Relaxed structures from a DFT study of gaseous ZnMe2; name: dimethylzinc

They can include metastable forms and fragments. An ion may have rearranged or come apart. Learned potentials proposed many of the starting structures.

The neutral form of ZnMe2 (2 C, 6 H and 1 Zn atoms, singlet), relaxed in ωB97X-D3(BJ):
9
pbc="F F F"
Zn 0 0 0
C 0.204 0.795 -1.761
H 0.842 1.683 -1.725
H 0.658 0.091 -2.465
H -0.762 1.099 -2.175
C -0.204 -0.795 1.761
H -1.202 -0.606 2.17
H -0.061 -1.879 1.727
H 0.525 -0.388 2.468

The cation of ZnMe2 (2 C, 6 H and 1 Zn atoms, charge +1, doublet), relaxed in ωB97X-D3(BJ):
9
pbc="F F F"
Zn 0 0.001 -0.002
C 0.209 0.819 -1.868
H 0.616 1.805 -1.651
H 0.896 0.128 -2.355
H -0.811 0.808 -2.248
C -0.21 -0.82 1.871
H -1.117 -0.341 2.236
H -0.296 -1.883 1.651
H 0.712 -0.516 2.364
